Relaxed point defects in BeZnSi2As4 (I-4)

Each is one defect in a periodic cell, named by the atoms that it adds and removes. Nearby atoms may have rearranged, and its site needn't be the most stable one. Unless it was free, the lattice is the bulk crystal's, which may come from another functional.

Nb in place of one Si atom (As24Be6NbSi11Zn6, charge -2, atomic moments summing to 0.9 μB), relaxed in HSE06:
48
Lattice="2.732 -8.196 -5.4069 2.732 8.196 -5.4069 8.196 -2.732 5.4069" pbc="T T T"
Be 5.464 0.002 -10.792
Zn 5.437 -2.708 -8.13
As 3.883 -1.46 -6.759
As 6.883 -4.025 -6.68
As 9.468 -1.375 -6.721
As 7.005 1.437 -6.716
As 4.041 4.096 -6.696
Si 5.479 -5.444 -5.425
Be 8.195 -2.726 -5.416
Nb 5.442 -0.03 -5.424
Si 10.918 -0.041 -5.417
As 6.895 -6.912 -4.216
As 9.507 -4.026 -4.188
As 4.106 -4.027 -4.125
As 6.902 -1.531 -4.082
As 12.283 -1.459 -4.107
As 9.571 1.406 -4.105
As 4.035 1.547 -4.084
As 6.827 4.027 -4.123
As 4.119 6.924 -4.105
Si 5.515 -8.115 -2.728
Zn 2.773 -5.477 -2.701
Zn 8.194 -5.471 -2.731
Si 5.536 -2.788 -2.672
Si 10.874 -2.785 -2.743
Zn 8.213 -0.057 -2.706
Zn 2.763 0.029 -2.696
Si 5.4 2.79 -2.694
As 6.768 1.382 -1.364
As 9.612 -6.856 -1.301
As 4.214 -1.385 -1.313
As 9.676 -1.371 -1.278
As 1.285 1.354 -1.274
As 9.648 4.107 -1.301
As 6.791 -4.158 -1.229
Be 5.52 0.009 -0.064
Be 5.501 -5.46 0.03
Be 10.896 -5.517 -0.019
Si 2.75 -2.707 -0.006
Si 8.239 -2.742 -0.003
Be 10.917 0.031 0.007
Si 8.176 2.733 -0.029
As 9.597 -4.184 1.295
As 6.849 -1.296 1.266
As 9.554 1.301 1.252
Si 8.211 -5.474 2.705
Zn 5.463 -2.724 2.688
Si 8.211 -0.004 2.701

Nb in place of one Si atom (As24Be6NbSi11Zn6, charge -3), relaxed in HSE06:
48
Lattice="2.732 -8.196 -5.4069 2.732 8.196 -5.4069 8.196 -2.732 5.4069" pbc="T T T"
Be 5.466 -0.008 -10.787
Zn 5.44 -2.737 -8.151
As 3.864 -1.498 -6.805
As 6.877 -4.033 -6.693
As 9.468 -1.374 -6.716
As 7.006 1.441 -6.704
As 4.048 4.092 -6.675
Nb 5.439 -0.068 -5.515
Si 5.474 -5.442 -5.421
Be 8.167 -2.704 -5.424
Si 10.928 -0.053 -5.41
Be 2.76 2.719 -5.39
As 6.909 -6.919 -4.233
As 9.479 -4.003 -4.213
As 4.11 -4.01 -4.119
As 6.877 -1.49 -4.092
As 12.302 -1.47 -4.094
As 9.575 1.395 -4.101
As 4.084 1.469 -4.101
As 6.824 4.008 -4.109
As 4.127 6.925 -4.093
Si 10.852 -2.789 -2.758
Si 5.533 -8.104 -2.725
Zn 2.782 -5.466 -2.689
Zn 8.197 -5.466 -2.743
Si 5.546 -2.759 -2.668
Zn 8.224 -0.074 -2.697
Zn 2.766 0.034 -2.69
Si 10.947 2.705 -2.689
Si 5.39 2.752 -2.69
Zn 8.188 5.457 -2.703
As 6.78 1.367 -1.366
As 9.609 -6.853 -1.305
As 4.212 -1.382 -1.309
As 9.692 -1.38 -1.277
As 1.273 1.351 -1.274
As 9.649 4.085 -1.291
As 6.795 -4.16 -1.234
Be 5.527 0.002 -0.066
Be 5.513 -5.459 0.034
Be 10.893 -5.521 -0.012
Si 2.765 -2.706 0.015
Si 8.239 -2.745 0.004
Si 8.172 2.711 -0.003
As 9.581 1.255 1.234
As 9.596 -4.195 1.305
As 6.837 -1.304 1.275
Si 8.212 -0.009 2.699

Mn in place of one Be atom (As24Be5MnSi12Zn6, charge +3, atomic moments summing to 3.7 μB), relaxed in r2SCAN:
48
Lattice="2.732 -8.196 -5.4069 2.732 8.196 -5.4069 8.196 -2.732 5.4069" pbc="T T T"
Zn 5.418 -2.744 -8.103
As 6.962 -4.026 -6.718
As 4.004 -1.366 -6.704
As 9.503 -1.368 -6.706
As 6.913 1.371 -6.703
As 4.017 4.037 -6.691
Si 5.538 -5.377 -5.413
Be 2.735 -2.71 -5.404
Be 8.22 -2.691 -5.422
Si 5.46 0.002 -5.435
As 6.861 -6.867 -4.115
As 4.1 -4.012 -4.115
As 9.518 -4.037 -4.127
As 6.845 -1.416 -4.125
As 4.074 1.422 -4.11
As 9.516 1.416 -4.109
As 6.876 3.979 -4.096
As 4.199 6.765 -4.061
As 12.202 -1.305 -4.047
Si 5.496 -8.176 -2.732
Zn 2.788 -5.438 -2.705
Zn 8.194 -5.447 -2.702
Si 5.484 -2.719 -2.728
Si 10.882 -2.736 -2.723
Zn 2.754 -0.041 -2.712
Zn 8.183 -0.011 -2.706
Si 5.462 2.713 -2.72
As 9.645 -6.776 -1.286
As 6.744 -4.114 -1.284
As 4.184 -1.371 -1.277
As 9.614 -1.355 -1.271
As 6.696 1.289 -1.285
As 1.41 1.483 -1.334
As 9.536 3.969 -1.33
Si 8.167 -8.133 -0.057
Be 5.478 -5.478 -0.027
Si 2.787 -2.817 -0.047
Si 8.184 -2.742 -0.007
Mn 0.005 -0.002 -0.011
Be 5.444 -0.032 0.023
Be 10.913 -0.021 0
Si 8.108 2.666 -0.01
As 9.566 -4.162 1.313
As 6.817 -1.316 1.317
As 9.568 1.306 1.284
Si 8.213 -5.521 2.66
Zn 5.451 -2.722 2.687
Si 8.177 0.035 2.677

Mn in place of one Be atom (As24Be5MnSi12Zn6, charge +1, atomic moments summing to 3.7 μB), relaxed in r2SCAN:
48
Lattice="2.732 -8.196 -5.4069 2.732 8.196 -5.4069 8.196 -2.732 5.4069" pbc="T T T"
Mn 5.47 -0.002 -10.807
Zn 5.428 -2.771 -8.08
As 6.948 -4.059 -6.696
As 4.017 -1.376 -6.698
As 9.523 -1.389 -6.684
As 6.919 1.374 -6.701
As 4.014 4.077 -6.702
Si 5.512 -5.421 -5.416
Be 2.736 -2.725 -5.399
Be 8.214 -2.709 -5.395
Si 5.471 0.001 -5.427
As 6.847 -6.899 -4.116
As 4.1 -4.023 -4.121
As 9.543 -4.035 -4.114
As 6.837 -1.428 -4.12
As 4.094 1.434 -4.141
As 9.528 1.417 -4.131
As 6.857 4.004 -4.123
As 12.213 -1.329 -3.987
As 4.194 6.777 -3.996
Zn 2.763 -0.021 -2.754
Si 5.511 -8.194 -2.679
Zn 8.193 -5.468 -2.706
Zn 2.781 -5.431 -2.678
Si 5.473 -2.731 -2.712
Si 10.885 -2.733 -2.672
Zn 8.185 -0.006 -2.707
Si 5.46 2.729 -2.72
As 1.406 1.459 -1.386
As 9.538 3.999 -1.385
As 9.646 -6.806 -1.292
As 6.755 -4.117 -1.3
As 4.167 -1.36 -1.306
As 9.597 -1.352 -1.274
As 6.713 1.318 -1.306
Si 8.19 -8.17 -0.018
Be 5.476 -5.473 -0.017
Si 2.757 -2.766 -0.034
Si 8.175 -2.737 -0.001
Be 5.442 -0.016 0
Be 10.916 -0.005 -0.004
Si 8.135 2.701 -0.029
As 9.556 -4.169 1.29
As 6.813 -1.296 1.294
As 9.56 1.316 1.264
Si 8.193 -5.507 2.655
Zn 5.437 -2.711 2.662
Si 8.193 0.035 2.664

Mn in place of one Be atom (As24Be5MnSi12Zn6, charge -1, atomic moments summing to 3.8 μB), relaxed in r2SCAN:
48
Lattice="2.732 -8.196 -5.4069 2.732 8.196 -5.4069 8.196 -2.732 5.4069" pbc="T T T"
Zn 5.447 -2.749 -8.096
Si 8.22 -0.022 -8.085
As 6.941 -4.06 -6.703
As 4.027 -1.371 -6.699
As 9.524 -1.368 -6.684
As 6.912 1.372 -6.718
As 4.017 4.092 -6.704
Si 5.509 -5.43 -5.411
Be 2.738 -2.724 -5.396
Be 8.229 -2.716 -5.4
Si 5.479 0.005 -5.423
Si 10.931 0.014 -5.377
Si 5.48 5.436 -5.391
As 6.841 -6.909 -4.111
As 4.098 -4.029 -4.113
As 9.552 -4.023 -4.099
As 6.845 -1.436 -4.125
As 12.27 -1.385 -4.051
As 4.1 1.435 -4.14
As 9.519 1.427 -4.144
As 6.852 3.986 -4.146
As 4.153 6.828 -4.037
Zn 8.2 -5.475 -2.699
Zn 2.738 -5.447 -2.683
Si 5.465 -2.726 -2.705
Si 10.923 -2.708 -2.677
Zn 2.769 -0.021 -2.742
Zn 8.183 0.001 -2.703
Si 5.472 2.726 -2.708
Si 10.902 2.694 -2.736
Zn 8.141 5.465 -2.736
As 1.415 1.469 -1.41
As 9.52 4.009 -1.409
As 9.643 -6.816 -1.286
As 6.754 -4.113 -1.302
As 4.165 -1.376 -1.297
As 9.598 -1.361 -1.278
As 6.721 1.322 -1.292
Be 5.463 -5.477 -0.013
Si 8.168 -2.734 0.012
Mn 0.023 -0.007 -0.046
Be 5.444 -0.02 0.011
Be 10.916 0.003 -0.005
Si 8.147 2.721 -0.017
As 9.553 -4.175 1.293
As 6.807 -1.301 1.31
As 9.56 1.321 1.261
Si 8.199 0.038 2.679

Mn in place of one Be atom (As24Be5MnSi12Zn6, charge -3, atomic moments summing to 3 μB), relaxed in r2SCAN:
48
Lattice="2.732 -8.196 -5.4069 2.732 8.196 -5.4069 8.196 -2.732 5.4069" pbc="T T T"
Zn 5.446 -2.764 -8.101
Si 8.229 -0.025 -8.099
As 6.95 -4.05 -6.701
As 4.022 -1.375 -6.708
As 9.523 -1.359 -6.685
As 6.921 1.37 -6.732
As 4.011 4.102 -6.696
Si 5.524 -5.421 -5.401
Be 2.732 -2.72 -5.4
Be 8.242 -2.72 -5.404
Si 5.474 0.012 -5.405
Si 10.949 0.004 -5.375
Si 5.473 5.45 -5.378
As 6.848 3.974 -4.161
As 6.855 -6.921 -4.119
As 4.091 -4.012 -4.121
As 9.545 -4.018 -4.113
As 6.87 -1.456 -4.145
As 12.291 -1.4 -4.057
As 4.067 1.447 -4.139
As 9.532 1.412 -4.14
As 4.131 6.83 -4.036
Zn 8.126 5.481 -2.752
Zn 8.205 -5.472 -2.697
Zn 2.737 -5.433 -2.69
Si 5.481 -2.723 -2.716
Si 10.914 -2.702 -2.678
Zn 2.743 -0.011 -2.718
Zn 8.185 -0.01 -2.7
Si 5.451 2.735 -2.707
Si 10.898 2.713 -2.739
As 9.511 4.044 -1.431
As 9.651 -6.822 -1.293
As 6.765 -4.105 -1.295
As 4.171 -1.378 -1.304
As 9.596 -1.37 -1.272
As 6.712 1.324 -1.299
As 1.385 1.411 -1.328
Be 5.478 -5.491 -0.015
Si 8.171 -2.71 0.049
Be 5.442 -0.016 0.01
Be 10.907 0.005 -0.002
Si 8.163 2.734 -0.028
As 9.554 1.305 1.238
As 9.571 -4.188 1.28
As 6.791 -1.265 1.324
Si 8.239 0.015 2.706
Mn 8.197 -2.779 5.355

Mn in place of one Be atom (As24Be5MnSi12Zn6, charge -2, atomic moments summing to 3.3 μB), loosely relaxed in r2SCAN:
48
Lattice="2.732 -8.196 -5.4069 2.732 8.196 -5.4069 8.196 -2.732 5.4069" pbc="T T T"
Zn 5.45 -2.747 -8.104
Si 8.22 -0.02 -8.087
As 6.945 -4.059 -6.706
As 4.02 -1.381 -6.698
As 9.516 -1.361 -6.683
As 6.912 1.377 -6.721
As 4.009 4.103 -6.703
Si 5.495 -5.443 -5.433
Be 2.731 -2.734 -5.4
Be 8.236 -2.718 -5.402
Si 5.475 0.004 -5.429
Si 10.938 0.007 -5.37
Si 5.47 5.444 -5.379
As 6.834 -6.908 -4.121
As 4.102 -4.025 -4.115
As 9.567 -4.027 -4.109
As 6.846 -1.435 -4.127
As 12.298 -1.397 -4.067
As 4.096 1.428 -4.136
As 9.529 1.422 -4.132
As 6.855 3.981 -4.148
As 4.133 6.846 -4.044
Zn 8.21 -5.483 -2.712
Zn 2.727 -5.437 -2.686
Si 5.464 -2.725 -2.701
Si 10.929 -2.703 -2.681
Zn 2.754 -0.028 -2.737
Zn 8.189 -0.004 -2.696
Si 5.473 2.722 -2.704
Si 10.885 2.72 -2.728
Zn 8.137 5.474 -2.734
As 1.379 1.404 -1.375
As 9.539 4.077 -1.384
As 9.64 -6.826 -1.29
As 6.764 -4.115 -1.305
As 4.162 -1.378 -1.295
As 9.601 -1.369 -1.269
As 6.725 1.322 -1.292
Be 5.474 -5.488 -0.014
Si 8.164 -2.725 0.02
Mn 0.024 -0.011 -0.039
Be 5.441 -0.016 0.009
Be 10.914 0.009 -0.002
Si 8.176 2.73 -0.042
As 9.552 -4.182 1.281
As 6.8 -1.288 1.313
As 9.555 1.323 1.256
Si 8.216 0.025 2.692

Mn in place of one Be atom (As24Be5MnSi12Zn6, atomic moments summing to 4.4 μB), relaxed in r2SCAN:
48
Lattice="2.732 -8.196 -5.4069 2.732 8.196 -5.4069 8.196 -2.732 5.4069" pbc="T T T"
Zn 5.446 -2.759 -8.092
As 6.941 -4.057 -6.701
As 4.025 -1.37 -6.709
As 9.527 -1.379 -6.685
As 6.916 1.369 -6.718
As 4.02 4.081 -6.7
Si 5.515 -5.422 -5.412
Be 2.737 -2.721 -5.399
Be 8.22 -2.713 -5.397
Si 5.474 0.003 -5.426
Si 5.489 5.42 -5.416
As 6.844 -6.902 -4.117
As 4.103 -4.022 -4.121
As 9.546 -4.033 -4.115
As 6.836 -1.433 -4.123
As 4.1 1.431 -4.139
As 9.529 1.426 -4.134
As 6.847 3.985 -4.141
As 12.2 -1.333 -4.004
As 4.217 6.785 -4.015
Si 5.513 -8.204 -2.674
Zn 8.194 -5.469 -2.704
Zn 2.76 -5.435 -2.683
Si 5.471 -2.729 -2.703
Si 10.885 -2.727 -2.67
Zn 2.764 -0.024 -2.747
Zn 8.184 -0.004 -2.707
Si 5.462 2.724 -2.706
Si 10.917 2.693 -2.732
As 1.422 1.475 -1.408
As 9.514 4.003 -1.408
As 9.639 -6.806 -1.291
As 6.757 -4.115 -1.3
As 4.163 -1.368 -1.299
As 9.595 -1.356 -1.275
As 6.719 1.318 -1.303
Si 8.184 -8.168 0.002
Be 5.471 -5.479 -0.011
Si 8.171 -2.735 0.009
Mn 0.014 -0.001 -0.008
Be 5.446 -0.018 0.007
Be 10.918 -0.004 0.001
Si 8.142 2.706 -0.025
As 9.553 -4.173 1.293
As 6.813 -1.296 1.302
As 9.559 1.32 1.262
Zn 5.417 -2.728 2.656
Si 8.198 0.04 2.678

Mn in place of one Be atom (As24Be5MnSi12Zn6, charge +2, atomic moments summing to 3.1 μB), relaxed in r2SCAN:
48
Lattice="2.732 -8.196 -5.4069 2.732 8.196 -5.4069 8.196 -2.732 5.4069" pbc="T T T"
Zn 5.413 -2.748 -8.101
As 6.952 -4.03 -6.72
As 4.012 -1.369 -6.709
As 9.515 -1.372 -6.708
As 6.905 1.371 -6.701
As 4.021 4.044 -6.702
Si 5.535 -5.381 -5.396
Be 2.739 -2.715 -5.399
Be 8.214 -2.69 -5.412
Si 5.456 -0.001 -5.422
As 6.859 -6.879 -4.113
As 4.102 -4.004 -4.114
As 9.527 -4.031 -4.131
As 6.837 -1.422 -4.128
As 4.077 1.433 -4.116
As 9.52 1.421 -4.116
As 6.867 3.975 -4.101
As 4.196 6.775 -4.057
As 12.207 -1.32 -4.049
Si 5.494 -8.176 -2.708
Zn 2.791 -5.444 -2.705
Zn 8.192 -5.444 -2.704
Si 5.484 -2.72 -2.71
Si 10.885 -2.741 -2.702
Zn 2.756 -0.043 -2.718
Zn 8.181 -0.012 -2.707
Si 5.456 2.716 -2.704
As 9.643 -6.78 -1.297
As 6.754 -4.112 -1.293
As 4.175 -1.368 -1.285
As 9.606 -1.353 -1.288
As 6.705 1.296 -1.296
As 1.411 1.479 -1.332
As 9.536 3.975 -1.339
Si 8.172 -8.135 -0.05
Be 5.48 -5.475 -0.024
Si 2.783 -2.811 -0.043
Si 8.188 -2.741 -0.002
Mn 0.008 -0.004 -0.012
Be 5.441 -0.026 0.023
Be 10.914 -0.025 0
Si 8.109 2.672 -0.006
As 9.562 -4.165 1.303
As 6.825 -1.31 1.305
As 9.568 1.299 1.274
Si 8.214 -5.521 2.664
Zn 5.447 -2.715 2.675
Si 8.179 0.032 2.681

Mn in place of one Be atom (As24Be5MnSi12Zn6, charge +2, atomic moments summing to 3.3 μB), relaxed in HSE06:
48
Lattice="2.732 -8.196 -5.4069 2.732 8.196 -5.4069 8.196 -2.732 5.4069" pbc="T T T"
Zn 5.408 -2.761 -8.094
As 6.971 -4.028 -6.707
As 4.008 -1.36 -6.702
As 9.517 -1.367 -6.698
As 6.916 1.363 -6.698
As 4.005 4.056 -6.688
Si 5.539 -5.378 -5.4
Be 2.74 -2.709 -5.397
Be 8.223 -2.685 -5.411
Si 5.46 0 -5.423
As 6.857 -6.885 -4.121
As 4.103 -3.999 -4.12
As 9.538 -4.02 -4.141
As 6.828 -1.437 -4.136
As 4.084 1.44 -4.124
As 9.519 1.423 -4.133
As 6.866 3.963 -4.113
As 12.17 -1.294 -4.015
As 4.234 6.749 -4.026
Si 5.506 -8.18 -2.703
Zn 2.786 -5.439 -2.693
Zn 8.199 -5.44 -2.705
Si 5.479 -2.723 -2.708
Si 10.879 -2.736 -2.694
Zn 2.758 -0.05 -2.73
Zn 8.181 -0.022 -2.715
Si 5.458 2.716 -2.703
Si 10.933 2.668 -2.75
As 1.433 1.506 -1.359
As 9.522 3.954 -1.364
As 9.655 -6.782 -1.286
As 6.745 -4.11 -1.287
As 4.179 -1.37 -1.28
As 9.604 -1.359 -1.273
As 6.693 1.288 -1.293
Si 8.175 -8.137 -0.047
Be 5.479 -5.477 -0.026
Si 2.784 -2.812 -0.042
Si 8.178 -2.74 -0.001
Mn 0.005 -0.002 0.001
Be 5.438 -0.028 0.023
Be 10.913 -0.028 0
Si 8.105 2.671 -0.022
As 9.546 -4.175 1.295
As 6.832 -1.294 1.303
As 9.561 1.298 1.255
Zn 5.444 -2.71 2.665
Si 8.188 0.041 2.681

Mn in place of one Be atom (As24Be5MnSi12Zn6, charge +1, atomic moments summing to 3.8 μB), relaxed in HSE06:
48
Lattice="2.732 -8.196 -5.4069 2.732 8.196 -5.4069 8.196 -2.732 5.4069" pbc="T T T"
Mn 5.47 0.001 -10.798
Zn 5.427 -2.777 -8.08
As 6.964 -4.057 -6.686
As 4.012 -1.367 -6.694
As 9.526 -1.381 -6.674
As 6.929 1.364 -6.702
As 3.997 4.085 -6.692
Si 5.519 -5.415 -5.418
Be 2.736 -2.717 -5.396
Be 8.221 -2.702 -5.397
Si 5.474 0.002 -5.43
As 6.848 -6.904 -4.123
As 4.102 -4.017 -4.128
As 9.55 -4.026 -4.127
As 6.83 -1.44 -4.129
As 4.1 1.438 -4.148
As 9.524 1.421 -4.146
As 6.856 3.991 -4.136
As 12.182 -1.311 -3.969
As 4.226 6.757 -3.982
Zn 2.765 -0.021 -2.756
Si 10.914 2.684 -2.758
Si 5.523 -8.198 -2.681
Zn 8.202 -5.462 -2.706
Zn 2.776 -5.428 -2.674
Si 5.47 -2.731 -2.711
Si 10.876 -2.732 -2.67
Zn 8.184 -0.013 -2.711
Si 5.461 2.727 -2.72
As 1.42 1.481 -1.394
As 9.526 3.982 -1.395
As 9.656 -6.806 -1.281
As 6.748 -4.112 -1.295
As 4.172 -1.366 -1.299
As 9.597 -1.36 -1.262
As 6.7 1.313 -1.298
Si 8.19 -8.166 -0.015
Be 5.475 -5.474 -0.023
Si 2.76 -2.773 -0.035
Si 8.167 -2.736 0.004
Be 5.44 -0.02 0.002
Be 10.915 -0.009 -0.004
Si 8.131 2.695 -0.039
As 9.545 -4.174 1.287
As 6.818 -1.285 1.297
As 9.552 1.311 1.252
Zn 5.433 -2.712 2.656
Si 8.198 0.041 2.668

Mn in place of one Be atom (As24Be5MnSi12Zn6, atomic moments summing to 4.5 μB), relaxed in HSE06:
48
Lattice="2.732 -8.196 -5.4069 2.732 8.196 -5.4069 8.196 -2.732 5.4069" pbc="T T T"
Zn 5.44 -2.771 -8.084
As 6.961 -4.061 -6.696
As 4.015 -1.36 -6.701
As 9.525 -1.37 -6.675
As 6.932 1.354 -6.719
As 4.006 4.098 -6.692
Si 5.521 -5.409 -5.412
Be 2.736 -2.721 -5.398
Be 8.225 -2.71 -5.395
Si 5.476 0.005 -5.423
Si 5.496 5.409 -5.407
As 6.844 -6.901 -4.125
As 4.097 -4.023 -4.123
As 9.553 -4.03 -4.126
As 6.839 -1.437 -4.129
As 4.097 1.432 -4.145
As 9.519 1.433 -4.146
As 6.859 3.979 -4.142
As 12.179 -1.317 -3.992
As 4.231 6.766 -4.001
Si 5.525 -8.21 -2.68
Zn 8.2 -5.463 -2.702
Zn 2.756 -5.433 -2.669
Si 5.466 -2.726 -2.712
Si 10.88 -2.729 -2.672
Zn 2.765 -0.026 -2.746
Zn 8.189 -0.008 -2.704
Si 5.461 2.725 -2.718
Si 10.908 2.685 -2.743
As 1.431 1.496 -1.409
As 9.508 3.982 -1.417
As 9.652 -6.817 -1.285
As 6.748 -4.102 -1.3
As 4.168 -1.38 -1.29
As 9.604 -1.369 -1.264
As 6.698 1.315 -1.304
Si 8.178 -8.158 0.006
Be 5.47 -5.475 -0.02
Si 8.167 -2.733 0.017
Mn 0.009 -0.002 0.002
Be 5.441 -0.021 0.01
Be 10.919 -0.004 -0.001
Si 8.132 2.696 -0.038
As 9.555 1.322 1.242
As 9.547 -4.18 1.288
As 6.818 -1.282 1.304
Zn 5.423 -2.721 2.659
Si 8.21 0.05 2.67

Mn in place of one Be atom (As24Be5MnSi12Zn6, charge -1, atomic moments summing to 4.1 μB), loosely relaxed in HSE06:
48
Lattice="2.732 -8.196 -5.4069 2.732 8.196 -5.4069 8.196 -2.732 5.4069" pbc="T T T"
Zn 5.434 -2.764 -8.087
Si 8.234 -0.023 -8.091
As 6.959 -4.063 -6.696
As 4.021 -1.358 -6.691
As 9.524 -1.36 -6.675
As 6.926 1.357 -6.718
As 4.003 4.103 -6.7
Si 5.513 -5.42 -5.41
Be 2.74 -2.721 -5.397
Be 8.234 -2.712 -5.399
Si 5.481 0.011 -5.416
Si 10.926 0.025 -5.371
Si 5.489 5.423 -5.394
As 9.507 1.433 -4.158
As 6.858 3.98 -4.155
As 6.842 -6.906 -4.119
As 4.095 -4.025 -4.121
As 9.553 -4.017 -4.106
As 6.844 -1.444 -4.132
As 4.1 1.442 -4.139
As 12.244 -1.359 -4.033
As 4.18 6.795 -4.014
Si 10.896 2.685 -2.753
Zn 8.206 -5.469 -2.693
Zn 2.747 -5.44 -2.671
Si 5.461 -2.726 -2.712
Si 10.918 -2.71 -2.679
Zn 2.771 -0.024 -2.743
Zn 8.185 -0.004 -2.701
Si 5.478 2.729 -2.712
Zn 8.143 5.469 -2.737
As 1.424 1.499 -1.419
As 9.506 3.976 -1.428
As 9.653 -6.826 -1.274
As 6.744 -4.103 -1.298
As 4.174 -1.385 -1.29
As 9.601 -1.377 -1.268
As 6.709 1.323 -1.287
Be 5.459 -5.474 -0.021
Si 8.158 -2.734 0.023
Mn 0.019 -0.014 -0.038
Be 5.443 -0.02 0.014
Be 10.917 -0.001 -0.01
Si 8.14 2.718 -0.02
As 9.556 1.315 1.24
As 9.549 -4.183 1.284
As 6.808 -1.288 1.314
Si 8.201 0.051 2.672

Mn in place of one Be atom (As24Be5MnSi12Zn6, charge +3, atomic moments summing to 3.9 μB), relaxed in HSE06:
48
Lattice="2.732 -8.196 -5.4069 2.732 8.196 -5.4069 8.196 -2.732 5.4069" pbc="T T T"
Mn 5.466 0 -10.807
Zn 5.407 -2.759 -8.095
As 6.977 -4.028 -6.703
As 3.998 -1.354 -6.696
As 9.506 -1.359 -6.697
As 6.926 1.361 -6.698
As 3.999 4.049 -6.68
Si 5.542 -5.377 -5.411
Be 2.735 -2.702 -5.405
Be 8.229 -2.685 -5.425
Si 5.465 0.002 -5.434
As 6.862 -6.876 -4.118
As 4.098 -4.004 -4.125
As 9.528 -4.023 -4.14
As 6.839 -1.43 -4.134
As 4.081 1.429 -4.119
As 9.518 1.417 -4.129
As 6.878 3.969 -4.11
As 12.17 -1.278 -4.011
As 4.228 6.735 -4.029
Si 10.929 2.668 -2.753
Si 5.505 -8.184 -2.73
Zn 2.789 -5.434 -2.694
Zn 8.2 -5.438 -2.703
Si 5.479 -2.723 -2.731
Si 10.876 -2.728 -2.716
Zn 2.759 -0.048 -2.72
Zn 8.186 -0.022 -2.713
Si 5.464 2.714 -2.721
As 1.429 1.506 -1.35
As 9.523 3.956 -1.353
As 9.656 -6.777 -1.277
As 6.737 -4.104 -1.277
As 4.189 -1.378 -1.273
As 9.609 -1.366 -1.252
As 6.682 1.283 -1.281
Si 8.174 -8.139 -0.058
Be 5.481 -5.479 -0.034
Si 2.787 -2.817 -0.048
Si 8.175 -2.742 0.007
Be 5.438 -0.036 0.021
Be 10.912 -0.027 -0.002
Si 8.106 2.667 -0.03
As 9.553 -4.174 1.31
As 6.824 -1.295 1.315
As 9.559 1.303 1.262
Zn 5.447 -2.71 2.672
Si 8.189 0.04 2.677

Mn in place of one Be atom (As24Be5MnSi12Zn6, charge -3, atomic moments summing to 3.6 μB), relaxed in HSE06:
48
Lattice="2.732 -8.196 -5.4069 2.732 8.196 -5.4069 8.196 -2.732 5.4069" pbc="T T T"
Zn 5.44 -2.762 -8.106
As 6.959 -4.049 -6.708
As 4.011 -1.37 -6.705
As 9.526 -1.378 -6.661
As 6.928 1.357 -6.726
As 4 4.097 -6.682
Si 5.55 -5.397 -5.384
Be 2.736 -2.716 -5.388
Be 8.23 -2.722 -5.395
Si 5.48 0.004 -5.416
Be 8.198 2.714 -5.42
As 6.853 -1.461 -4.157
As 9.527 1.425 -4.155
As 4.085 1.454 -4.16
As 6.841 3.971 -4.174
As 6.854 -6.926 -4.128
As 4.084 -4.01 -4.118
As 9.532 -4.026 -4.12
As 12.219 -1.357 -4.018
As 4.202 6.806 -4.019
Si 10.921 2.687 -2.751
Si 5.526 -8.218 -2.67
Zn 8.189 -5.463 -2.689
Zn 2.745 -5.433 -2.669
Si 5.478 -2.721 -2.71
Si 10.891 -2.723 -2.674
Zn 2.761 -0.002 -2.735
Zn 8.18 -0.005 -2.704
Si 5.459 2.733 -2.712
As 1.426 1.49 -1.364
As 9.492 3.964 -1.447
As 9.651 -6.81 -1.281
As 6.741 -4.101 -1.278
As 4.175 -1.364 -1.305
As 9.594 -1.371 -1.278
As 6.694 1.316 -1.29
Si 8.207 -8.171 0.02
Si 2.76 -2.757 0.003
Si 8.173 -2.724 0.041
Be 5.444 -0.022 0.017
Be 10.911 -0.002 -0.008
Si 8.149 2.706 -0.012
As 9.564 1.296 1.225
As 9.569 -4.191 1.272
As 6.803 -1.268 1.319
Zn 5.41 -2.726 2.652
Si 8.221 0.046 2.7
Mn 8.184 -2.758 5.367

Mn in place of one Be atom (As24Be5MnSi12Zn6, charge -2, atomic moments summing to 3.8 μB), relaxed in HSE06:
48
Lattice="2.732 -8.196 -5.4069 2.732 8.196 -5.4069 8.196 -2.732 5.4069" pbc="T T T"
Zn 5.434 -2.773 -8.078
Si 8.242 -0.019 -8.08
As 6.961 -4.071 -6.691
As 4.012 -1.357 -6.706
As 9.535 -1.363 -6.669
As 6.921 1.354 -6.715
As 4.002 4.1 -6.689
Si 5.529 -5.412 -5.379
Be 2.737 -2.71 -5.399
Be 8.233 -2.711 -5.408
Si 5.478 -0.005 -5.405
Si 5.482 5.43 -5.396
As 4.083 1.447 -4.161
As 9.521 1.431 -4.15
As 6.854 3.976 -4.167
As 6.856 -6.925 -4.121
As 4.079 -4.007 -4.12
As 9.529 -4.019 -4.123
As 6.859 -1.464 -4.15
As 12.239 -1.362 -4.031
As 4.188 6.792 -4
Zn 8.194 -5.463 -2.686
Zn 2.746 -5.434 -2.67
Si 5.47 -2.725 -2.711
Si 10.892 -2.718 -2.688
Zn 2.763 -0.018 -2.741
Zn 8.183 -0.009 -2.7
Si 5.45 2.734 -2.72
Si 10.908 2.694 -2.746
As 1.433 1.506 -1.4
As 9.502 3.974 -1.427
As 9.656 -6.817 -1.277
As 6.745 -4.103 -1.288
As 4.172 -1.378 -1.293
As 9.6 -1.382 -1.273
As 6.7 1.329 -1.3
Si 8.203 -8.168 0.035
Be 5.466 -5.479 -0.017
Si 8.166 -2.73 0.036
Mn 0.023 -0.02 -0.041
Be 5.442 -0.011 0.006
Be 10.91 -0.001 -0.013
Si 8.146 2.707 -0.01
As 9.569 1.301 1.229
As 9.564 -4.191 1.273
As 6.8 -1.268 1.307
Zn 5.418 -2.723 2.661
Si 8.21 0.055 2.678
